Relaxed structures: P3121 GeO2(10-10) on Pbam PbZrO3(011)

3 cells of GeO2(10-10) on 1 of PbZrO3(011), with [0001] along [100]; the film is strained by +4.1% and −2.8% in the plane and −0.3% along its normal. The learned potential PET-MAD placed the film on the substrate, for up to three pairs of terminations. DFT then relaxed up to 6 Å on each side of the interface, with the rest of the substrate held and the rest of the film rigid, and the same atoms of each slab alone.

The strained slab of P3121 GeO2(10-10) alone (45 Ge and 90 O atoms), relaxed in r2SCAN+rVV10:
135
Lattice="5.8805 0 0 0 14.369 0 0 0 33.6" pbc="T T F"
O 2.836 2.044 6.629
O 4.995 4.192 7.139
Ge 3.461 3.497 7.452
O 2.105 4.563 7.634
O 2.157 9.2 7.912
Ge 1.955 1.436 8.043
O 1.877 14.08 7.952
Ge 0.463 4.375 8.363
O 0.643 2.405 8.531
O 4.965 8.74 8.532
O 0.463 6.19 8.592
Ge 0.592 9.611 8.631
O 0.464 11.356 8.634
O 3.518 2.38 8.986
Ge 1.465 12.769 9.086
O 3.571 6.829 9.341
O 3.107 12.045 9.29
Ge 2.79 8.367 9.366
Ge 5.341 7.176 9.611
O 0.03 13.573 9.855
O 5.514 4.269 9.963
O 1.033 8.463 10.019
Ge 4.316 12.869 10.315
Ge 4.213 3.233 10.426
O 3.334 9.379 10.707
O 3.074 14.114 10.697
O 2.82 4.225 10.759
O 5.17 7.018 11.399
O 4.881 2.233 11.688
O 4.851 11.939 11.695
O 1.838 11.38 11.914
O 1.882 1.823 11.979
O 1.994 6.667 12.118
Ge 2.462 9.726 12.186
Ge 2.441 0.206 12.271
Ge 2.429 5.001 12.262
Ge 0.454 2.582 12.649
Ge 0.454 7.372 12.649
Ge 0.454 12.162 12.649
O 0.994 4.223 12.899
O 0.994 9.012 12.899
O 0.994 13.802 12.899
O 3.856 0 13.249
O 3.856 4.79 13.249
O 3.856 9.58 13.249
O 5.799 1.987 14.199
O 5.799 6.776 14.199
O 5.799 11.566 14.199
Ge 4.381 1.026 14.563
Ge 4.381 5.816 14.563
Ge 4.381 10.605 14.563
O 2.96 1.989 14.927
O 2.96 6.779 14.927
O 2.96 11.569 14.927
O 4.926 0.012 15.875
O 4.926 4.802 15.875
O 4.926 9.592 15.875
O 1.881 4.213 16.231
O 1.881 9.002 16.231
O 1.881 13.792 16.231
Ge 2.434 2.578 16.486
Ge 2.434 7.368 16.486
Ge 2.434 12.157 16.486
Ge 0.454 0.188 16.903
Ge 0.454 4.977 16.903
Ge 0.454 9.767 16.903
O 0.994 1.828 17.153
O 0.994 6.617 17.153
O 0.994 11.407 17.153
O 3.856 2.395 17.503
O 3.856 7.185 17.503
O 3.856 11.975 17.503
O 5.799 4.381 18.453
O 5.799 9.171 18.453
O 5.799 13.961 18.453
Ge 4.381 3.421 18.817
Ge 4.381 8.21 18.817
Ge 4.381 13 18.817
O 2.96 4.384 19.18
O 2.96 9.174 19.18
O 2.96 13.964 19.18
O 4.926 2.407 20.129
O 4.926 7.197 20.129
O 4.926 11.986 20.129
O 1.881 1.818 20.485
O 1.881 6.607 20.485
O 1.881 11.397 20.485
Ge 2.434 0.183 20.74
Ge 2.434 4.973 20.74
Ge 2.434 9.762 20.74
Ge 0.454 2.582 21.157
Ge 0.454 7.372 21.157
Ge 0.454 12.162 21.157
O 0.994 4.223 21.407
O 0.994 9.012 21.407
O 0.994 13.802 21.407
O 3.856 0 21.757
O 3.856 4.79 21.757
O 3.856 9.58 21.757
O 5.852 1.901 22.717
O 5.852 6.691 22.717
O 5.852 11.481 22.717
Ge 4.336 1.071 23.018
Ge 4.336 5.861 23.018
Ge 4.336 10.65 23.018
O 2.906 2.079 23.201
O 2.906 6.869 23.201
O 2.906 11.658 23.201
O 4.615 0.221 24.475
O 4.615 5.01 24.475
O 4.615 9.8 24.475
O 1.807 4.364 24.577
O 1.807 9.153 24.577
O 1.807 13.943 24.577
Ge 2.459 2.754 24.736
Ge 2.459 7.543 24.736
Ge 2.459 12.333 24.736
O 1.137 1.995 25.611
O 1.137 6.784 25.611
O 1.137 11.574 25.611
O 3.88 2.721 25.806
O 3.88 7.511 25.806
O 3.88 12.3 25.806
Ge 1.443 0.382 26.113
Ge 4.343 4.405 26.106
Ge 1.443 5.171 26.113
Ge 4.343 9.195 26.106
Ge 1.443 9.961 26.113
Ge 4.343 13.984 26.106
O 0.012 4.535 26.94
O 0.012 9.325 26.94
O 0.012 14.115 26.94
O 2.963 0.314 27.012
O 2.963 5.103 27.012
O 2.963 9.893 27.012

The interface (45 Ge, 162 O, 24 Pb and 24 Zr atoms), relaxed in r2SCAN+rVV10:
255
Lattice="5.8805 0 0 0 14.369 0 0 0 56" pbc="T T F"
O 1.962 10.779 7.061
O 0.887 3.33 7.372
Pb 0.787 1.227 7.804
Pb 1.995 8.685 7.799
O 4.571 1.221 8.477
Zr 1.446 4.715 8.625
Zr 1.52 11.809 8.626
O 3.116 5.752 8.677
O 4.006 8.548 8.713
O 5.697 12.729 9.054
O 0.09 5.978 9.21
O 2.853 13.033 9.374
O 1.382 10.15 9.758
Zr 4.314 6.905 9.901
Zr 4.43 14.151 9.921
Pb 4.3 3.116 9.986
O 1.877 3.508 10.166
Pb 4.558 10.308 10.171
O 0.413 0.813 10.568
O 3.366 1.279 11.007
O 2.672 7.774 11.106
O 5.533 8.262 11.127
O 4.085 5.456 11.527
Zr 1.476 2.117 11.687
Zr 1.469 9.303 11.721
Pb 1.73 5.789 11.835
Pb 1.137 13.052 11.789
O 4.64 13.194 11.88
O 3.015 10.55 12.341
O 0.057 10.751 12.319
O 5.811 3.183 12.56
O 2.872 3.146 12.963
O 1.622 0.632 13.165
Pb 4.129 0.967 13.397
Zr 4.46 4.531 13.382
Pb 4.649 8.094 13.357
Zr 4.36 11.719 13.377
O 1.176 8.431 13.591
O 2.759 5.789 13.932
O 5.699 6.011 14.086
O 0.182 12.675 14.363
O 3.122 12.897 14.517
O 4.705 10.255 14.857
Pb 1.752 3.35 15.051
Zr 1.52 6.967 15.072
Pb 1.231 10.592 15.091
Zr 1.42 14.155 15.067
O 4.259 3.685 15.283
O 2.94 1.213 15.586
O 0 1.095 15.756
O 2.94 8.07 16.058
O 0 7.952 16.228
O 1.319 5.481 16.53
Zr 4.46 2.199 16.742
Zr 4.36 9.38 16.747
Pb 4.172 12.943 16.723
Pb 4.692 5.816 16.763
O 1.764 13.28 16.956
O 0.182 10.638 17.297
O 3.122 10.86 17.451
O 2.759 3.154 17.728
O 5.699 3.377 17.882
O 4.116 0.735 18.223
Zr 1.52 4.634 18.432
Pb 1.189 8.198 18.416
Zr 1.42 11.816 18.437
Pb 1.709 1.071 18.456
O 4.562 8.533 18.649
O 0 6.062 18.951
O 2.94 5.944 19.121
O 0 12.919 19.423
O 2.94 12.801 19.593
O 1.622 10.33 19.896
Pb 4.649 3.423 20.088
Zr 4.36 7.048 20.107
Pb 4.129 10.665 20.128
Zr 4.46 14.229 20.112
O 1.176 3.759 20.322
O 2.759 1.118 20.662
O 5.699 1.34 20.817
O 0.182 8.003 21.093
O 3.122 8.225 21.247
O 4.705 5.584 21.588
Zr 1.52 2.295 21.802
Pb 1.231 5.92 21.822
Zr 1.42 9.483 21.798
Pb 1.752 13.047 21.782
O 4.265 13.288 21.999
O 2.972 10.845 22.304
O 0.077 10.758 22.721
O 2.915 3.442 22.781
O 5.84 3.278 22.897
O 1.358 0.797 23.221
Zr 4.419 4.671 23.5
Pb 4.184 8.265 23.484
Zr 4.389 11.883 23.52
Pb 4.675 1.193 23.561
O 1.767 8.553 23.743
O 0.205 5.936 24.049
O 3.158 6.212 24.351
O 2.643 12.774 24.357
O 5.626 13.079 24.657
O 3.908 10.348 25.04
Pb 1.498 10.708 25.029
Pb 1.562 3.398 25.145
Zr 1.575 14.358 25.101
Zr 1.411 7.021 25.235
O 4.369 3.761 25.343
O 3.146 1.139 25.646
O 0.061 1.472 25.606
O 5.626 8.156 25.831
O 1.336 5.608 26.753
Pb 4.467 5.625 26.842
O 2.507 8.316 26.845
Pb 4.739 13.044 26.843
Zr 4.561 9.472 26.852
Zr 4.49 2.231 26.955
O 5.613 11.073 26.986
O 1.259 13.557 26.987
O 2.62 3.191 27.316
O 5.675 3.805 27.652
Ge 1.533 4.303 28.151
O 5.621 1.044 28.304
Ge 1.801 8.694 28.419
Ge 1.2 0.106 28.481
O 0.061 8.993 28.473
O 2.865 0.688 28.706
O 3.092 9.971 28.67
O 2.892 5.392 28.765
O 0.892 13.199 29.651
O 1.232 3.524 29.756
O 4.249 7.451 29.776
O 1.573 7.804 29.92
O 4.108 12.246 29.929
O 4.145 2.771 29.963
Ge 3.465 1.205 30.301
Ge 3.525 5.925 30.305
Ge 3.611 10.602 30.282
Ge 5.713 8.253 30.399
Ge 5.599 3.549 30.614
Ge 5.411 13.123 30.736
O 5.053 5.187 30.758
O 5.025 9.826 30.918
O 4.728 0.308 31.103
O 1.985 1.047 31.217
O 2.123 10.526 31.202
O 2.297 5.604 31.485
O 0.134 7.641 32.054
O 0.099 2.958 32.22
O 0.134 12.451 32.214
Ge 1.52 2.019 32.596
Ge 1.553 6.763 32.561
Ge 1.576 11.511 32.554
O 2.989 2.896 32.94
O 2.929 7.791 32.929
O 2.982 12.491 32.924
O 1.02 0.947 33.874
O 1.02 5.737 33.874
O 1.02 10.526 33.874
O 4.064 0.358 34.23
O 4.064 5.147 34.23
O 4.064 9.937 34.23
Ge 3.512 3.513 34.485
Ge 3.512 8.302 34.485
Ge 3.512 13.092 34.485
Ge 5.492 1.122 34.902
Ge 5.492 5.912 34.902
Ge 5.492 10.702 34.902
O 4.952 2.762 35.152
O 4.952 7.552 35.152
O 4.952 12.342 35.152
O 2.09 3.33 35.501
O 2.09 8.12 35.501
O 2.09 12.909 35.501
O 0.147 0.526 36.452
O 0.147 5.316 36.452
O 0.147 10.106 36.452
Ge 1.565 4.355 36.816
Ge 1.565 9.145 36.816
Ge 1.565 13.935 36.816
O 2.986 0.529 37.179
O 2.986 5.319 37.179
O 2.986 10.109 37.179
O 1.02 3.342 38.128
O 1.02 8.132 38.128
O 1.02 12.921 38.128
O 4.064 2.752 38.483
O 4.064 7.542 38.483
O 4.064 12.332 38.483
Ge 3.512 1.118 38.739
Ge 3.512 5.907 38.739
Ge 3.512 10.697 38.739
Ge 5.492 3.517 39.156
Ge 5.492 8.307 39.156
Ge 5.492 13.096 39.156
O 4.952 0.368 39.406
O 4.952 5.157 39.406
O 4.952 9.947 39.406
O 2.09 0.935 39.755
O 2.09 5.725 39.755
O 2.09 10.514 39.755
O 0.147 2.921 40.706
O 0.147 7.711 40.706
O 0.147 12.501 40.706
Ge 1.565 1.96 41.07
Ge 1.565 6.75 41.07
Ge 1.565 11.54 41.07
O 2.986 2.924 41.433
O 2.986 7.714 41.433
O 2.986 12.503 41.433
O 1.02 0.947 42.382
O 1.02 5.737 42.382
O 1.02 10.526 42.382
O 4.064 0.358 42.737
O 4.064 5.147 42.737
O 4.064 9.937 42.737
Ge 3.512 3.513 42.992
Ge 3.512 8.302 42.992
Ge 3.512 13.092 42.992
Ge 5.485 1.103 43.398
Ge 5.485 5.893 43.398
Ge 5.485 10.683 43.398
O 4.983 2.761 43.599
O 4.983 7.551 43.599
O 4.983 12.34 43.599
O 2.269 3.476 44.21
O 2.269 8.266 44.21
O 2.269 13.056 44.21
O 0.035 0.447 44.944
O 0.035 5.236 44.944
O 0.035 10.026 44.944
Ge 2.474 4.04 45.848
Ge 2.474 8.83 45.848
Ge 2.474 13.619 45.848
O 2.905 0.924 46.067
O 2.905 5.714 46.067
O 2.905 10.504 46.067
O 4.06 3.293 46.433
Ge 5.5 4.431 46.435
O 4.06 8.083 46.433
Ge 5.5 9.221 46.435
O 4.06 12.873 46.433
Ge 5.5 14.011 46.435
O 1.071 3.516 46.74
O 1.071 8.305 46.74
O 1.071 13.095 46.74
Ge 3.617 1.653 47.581
Ge 3.617 6.443 47.581
Ge 3.617 11.233 47.581
O 5.171 0.829 47.65
O 5.171 5.619 47.65
O 5.171 10.408 47.65
O 2.731 2.235 48.812
O 2.731 7.025 48.812
O 2.731 11.815 48.812

The strained slab of P3121 GeO2(10-10) alone (45 Ge and 90 O atoms), relaxed in r2SCAN+rVV10:
135
Lattice="5.8805 0 0 0 14.369 0 0 0 33.6" pbc="T T F"
O 2.936 0.691 6.748
O 0.019 1.142 6.738
O 2.932 5.488 6.746
O 0.015 5.936 6.74
O 2.911 10.279 6.758
O 5.867 10.717 6.758
Ge 1.426 0.535 7.627
Ge 4.358 1.24 7.613
Ge 1.423 5.332 7.627
Ge 4.354 6.03 7.615
Ge 1.4 10.118 7.635
Ge 4.327 10.817 7.638
O 0.976 3.671 7.985
O 0.959 8.46 8.005
O 0.969 13.246 7.986
O 4.12 2.898 8.066
O 4.107 7.685 8.077
O 4.104 12.478 8.091
Ge 5.397 3.644 8.996
Ge 5.377 8.432 9.014
Ge 5.392 13.225 9.002
O 4.748 0.47 9.162
O 1.829 1.165 9.209
O 4.743 5.254 9.161
O 1.823 5.959 9.21
O 4.721 10.041 9.183
O 1.816 10.754 9.212
O 0.007 3.002 10.526
O 5.876 7.787 10.54
O 0.004 12.588 10.534
Ge 1.44 1.981 10.683
Ge 1.436 6.774 10.685
Ge 1.436 11.567 10.689
O 2.906 2.865 11.023
O 2.902 7.659 11.022
O 2.905 12.447 11.023
O 0.97 0.88 11.963
O 0.97 5.67 11.963
O 0.97 10.46 11.963
O 4.014 0.291 12.319
O 4.014 5.081 12.319
O 4.014 9.87 12.319
Ge 3.462 3.446 12.574
Ge 3.462 8.236 12.574
Ge 3.462 13.025 12.574
Ge 5.442 1.056 12.991
Ge 5.442 5.845 12.991
Ge 5.442 10.635 12.991
O 4.902 2.696 13.241
O 4.902 7.485 13.241
O 4.902 12.275 13.241
O 2.04 3.263 13.591
O 2.04 8.053 13.591
O 2.04 12.843 13.591
O 0.097 0.46 14.541
O 0.097 5.249 14.541
O 0.097 10.039 14.541
Ge 1.515 4.289 14.905
Ge 1.515 9.078 14.905
Ge 1.515 13.868 14.905
O 2.936 0.463 15.268
O 2.936 5.252 15.268
O 2.936 10.042 15.268
O 0.97 3.275 16.217
O 0.97 8.065 16.217
O 0.97 12.854 16.217
O 4.014 2.686 16.573
O 4.014 7.476 16.573
O 4.014 12.265 16.573
Ge 3.462 1.051 16.828
Ge 3.462 5.841 16.828
Ge 3.462 10.63 16.828
Ge 5.442 3.45 17.245
Ge 5.442 8.24 17.245
Ge 5.442 13.03 17.245
O 4.902 0.301 17.495
O 4.902 5.09 17.495
O 4.902 9.88 17.495
O 2.04 0.868 17.845
O 2.04 5.658 17.845
O 2.04 10.448 17.845
O 0.097 2.855 18.795
O 0.097 7.644 18.795
O 0.097 12.434 18.795
Ge 1.515 1.894 19.159
Ge 1.515 6.684 19.159
Ge 1.515 11.473 19.159
O 2.936 2.857 19.522
O 2.936 7.647 19.522
O 2.936 12.437 19.522
O 0.97 0.88 20.471
O 0.97 5.67 20.471
O 0.97 10.46 20.471
O 4.014 0.291 20.827
O 4.014 5.081 20.827
O 4.014 9.87 20.827
Ge 3.462 3.446 21.082
Ge 3.462 8.236 21.082
Ge 3.462 13.025 21.082
Ge 5.435 1.037 21.487
Ge 5.435 5.826 21.487
Ge 5.435 10.616 21.487
O 4.933 2.694 21.688
O 4.933 7.484 21.688
O 4.933 12.274 21.688
O 2.219 3.409 22.299
O 2.219 8.199 22.299
O 2.219 12.989 22.299
O 5.866 0.38 23.034
O 5.866 5.17 23.034
O 5.866 9.959 23.034
Ge 2.424 3.973 23.937
Ge 2.424 8.763 23.937
Ge 2.424 13.553 23.937
O 2.855 0.858 24.156
O 2.855 5.647 24.156
O 2.855 10.437 24.156
O 4.01 3.227 24.522
Ge 5.451 4.365 24.525
O 4.01 8.016 24.522
Ge 5.451 9.154 24.525
O 4.01 12.806 24.522
Ge 5.451 13.944 24.525
O 1.022 3.449 24.83
O 1.022 8.239 24.83
O 1.022 13.028 24.83
O 5.122 0.762 25.739
Ge 3.567 1.587 25.67
O 5.122 5.552 25.739
Ge 3.567 6.376 25.67
O 5.122 10.342 25.739
Ge 3.567 11.166 25.67
O 2.682 2.169 26.902
O 2.682 6.958 26.902
O 2.682 11.748 26.902
